Relaxed structures: FrAsTeO6

One point defect at a time was put into FrAsTeO6: O vacancy; Li interstitial. The perfect cell has 27 atoms. Its lattice was held, and the atoms relaxed.

FrAsTeO6 (P312), relaxed in r2SCAN:
{"group": "P312", "cell": {"a": 5.03, "c": 7.06}, "sites": [["As", "1d", "1/3", "2/3", 0.5], ["Fr", "1a", 0, 0, 0], ["O", "6l", 0.013, 0.3913, 0.6515], ["Te", "1f", "2/3", "1/3", 0.5]]}

FrAsTeO6 (P312), relaxed in PBEsol:
{"group": "P312", "cell": {"a": 5.053, "c": 6.969}, "sites": [["As", "1d", "1/3", "2/3", 0.5], ["Fr", "1a", 0, 0, 0], ["O", "6l", 0.0134, 0.3911, 0.6551], ["Te", "1f", "2/3", "1/3", 0.5]]}

FrAsTeO6 (P312), relaxed in r2SCAN+D3(BJ):
{"group": "P312", "cell": {"a": 5.018, "c": 7.01}, "sites": [["As", "1d", "1/3", "2/3", 0.5], ["Fr", "1a", 0, 0, 0], ["O", "6l", 0.0132, 0.3898, 0.6522], ["Te", "1f", "2/3", "1/3", 0.5]]}

A neutral Li interstitial in FrAsTeO6 (P312), 27-atom cell, relaxed in r2SCAN (doubtful: the cell's symmetry or starting geometry may have kept it from a lower structure):
{"group": "R32", "cell": {"a": 8.712, "c": 21.179}, "sites": [["As", "9d", 0, 0.6634, 0], ["Fr", "9e", 0, 0.3741, 0.5], ["Li", "3b", 0, 0, 0.5], ["O", "18f", 0.07, 0.8626, 0.6115], ["O", "18f", 0.0806, 0.8566, 0.9496], ["O", "18f", 0.0833, 0.873, 0.2854], ["Te", "3a", 0, 0, 0], ["Te", "6c", 0, 0, 0.3366]]}

A neutral Li interstitial in FrAsTeO6 (P312), 27-atom cell, relaxed in r2SCAN+D3(BJ) (doubtful: the cell's symmetry or starting geometry may have kept it from a lower structure):
{"group": "R32", "cell": {"a": 8.691, "c": 21.029}, "sites": [["As", "9e", 0, 0.6635, 0.5], ["Fr", "9d", 0, 0.3724, 0], ["Li", "3a", 0, 0, 0], ["O", "18f", 0.07, 0.8626, 0.1111], ["O", "18f", 0.081, 0.8565, 0.4492], ["O", "18f", 0.0835, 0.873, 0.785], ["Te", "3b", 0, 0, 0.5], ["Te", "6c", 0, 0, 0.1635]]}
